Relaxed structures: Al0.1875Ga0.8125As0.75P0.25/In0.375Al0.25Ga0.375As on GaAs(001)

Each layer is strained to the substrate's lattice, and an alloy is one quasirandom cell.

Bulk In0.375Al0.25Ga0.375As, strained in its (001) plane (4 Al, 16 As, 6 Ga and 6 In atoms), relaxed in r2SCAN+rVV10:
32
Lattice="7.9917 0 0 0 7.9917 0 0 0 11.9592" pbc="T T T"
Al 4.003 4.023 0.696
In 7.99 4.022 0.694
In 3.998 7.965 0.697
In 7.986 7.964 0.695
As 2.109 4.093 2.211
As 5.89 4.086 2.22
As 1.995 7.899 2.334
As 5.994 7.897 2.34
In 2.037 2.036 3.789
In 5.96 2.033 3.794
Al 2.027 5.956 3.78
Ga 5.96 5.953 3.795
As 0.003 5.886 5.171
As 3.99 5.987 5.281
As 0.003 2.101 5.356
As 3.999 1.994 5.463
Ga 3.996 4.031 6.78
Ga 7.99 4.04 6.775
In 0.004 7.945 6.778
Ga 4 7.949 6.785
As 1.998 4.016 8.199
As 5.99 4.017 8.199
As 2.106 7.982 8.306
As 5.895 7.98 8.303
Al 2.031 2.032 9.658
Ga 5.957 2.033 9.663
Al 2.03 5.968 9.659
Ga 5.955 5.966 9.666
As 0 1.998 11.025
As 0 5.995 10.986
As 3.992 2.104 11.143
As 3.99 5.885 11.105

A superlattice of the two layers (11 Al, 42 As, 26 Ga, 11 In and 6 P atoms), relaxed in r2SCAN:
96
Lattice="7.9917 0 0 0 7.9917 0 0 0 34.5918" pbc="T T T"
Ga 0.002 4.033 0.732
Ga 3.996 4.044 0.72
Ga 4.041 7.944 0.747
Ga 7.952 7.962 0.735
As 2.007 4.01 2.135
As 5.988 4.012 2.116
As 2.003 7.975 2.118
P 5.994 7.975 2.098
Al 2.047 1.991 3.528
Al 5.953 1.95 3.458
Ga 1.999 5.998 3.532
Ga 5.995 6.042 3.46
As 7.971 1.989 4.849
P 4.025 1.988 4.857
As 4.023 6.002 4.887
As 7.966 6.001 4.888
Ga 4.047 0.045 6.24
Ga 4.053 3.948 6.23
Ga 7.942 0.007 6.275
Ga 7.936 3.987 6.263
As 2.005 0.01 7.604
P 5.988 0.01 7.609
As 2.003 3.986 7.607
P 5.99 3.985 7.61
Ga 5.997 1.996 8.929
Ga 5.99 5.995 8.916
Al 1.994 1.989 9.008
Ga 2.002 6.002 8.995
As 4.02 1.988 10.352
As 7.968 1.981 10.369
As 4.021 6.002 10.359
As 7.968 6.008 10.374
Ga 4.013 3.992 11.732
Ga 4.053 0.003 11.771
Ga 7.934 0.009 11.818
Ga 7.976 3.986 11.75
As 2.009 3.97 13.123
As 2.025 0.025 13.151
P 5.966 0.02 13.173
As 5.985 3.976 13.153
Ga 2.016 5.984 14.489
Ga 5.975 6.029 14.473
Al 2.061 2.009 14.591
Al 5.935 1.965 14.564
As 7.987 5.999 15.824
As 7.986 1.984 15.888
As 4.001 5.918 15.9
P 4.006 2.074 15.969
Al 4.008 3.987 17.383
In 3.992 0.003 17.45
In 7.981 4.023 17.475
In 0.003 7.955 17.494
As 2.133 4.092 18.928
As 5.861 4.081 18.952
As 2.011 7.9 19.099
As 5.98 7.896 19.093
In 5.954 2.036 20.529
In 2.041 2.051 20.521
Al 2.039 5.943 20.508
Ga 5.942 5.945 20.525
As 0.001 5.878 21.877
As 3.985 5.981 22.013
As 0.003 2.103 22.074
As 3.996 1.994 22.192
Ga 3.994 4.028 23.5
Ga 7.989 4.039 23.485
In 0.005 7.939 23.48
Ga 3.997 7.948 23.502
As 1.995 4.016 24.902
As 5.99 4.017 24.9
As 2.102 7.981 25.011
As 5.896 7.979 25.005
Al 2.03 2.035 26.351
Ga 5.954 2.037 26.354
Al 2.03 5.966 26.353
Ga 5.951 5.963 26.359
As -0.001 2.004 27.701
As 7.991 5.989 27.663
As 3.989 2.118 27.833
As 3.987 5.875 27.794
In 0.004 4.023 29.327
In 3.999 7.968 29.314
In 7.983 7.967 29.309
Al 3.998 4.027 29.361
As 2.091 4.095 30.868
As 5.91 4.094 30.856
As 1.991 7.897 30.93
As 5.995 7.901 30.941
In 2.014 2.01 32.405
In 5.981 2.024 32.4
Al 2.005 5.987 32.401
Ga 5.988 5.975 32.406
As 0 5.986 33.835
As 3.997 5.999 33.838
As 4.001 1.993 34.031
As 7.99 2.008 34.002
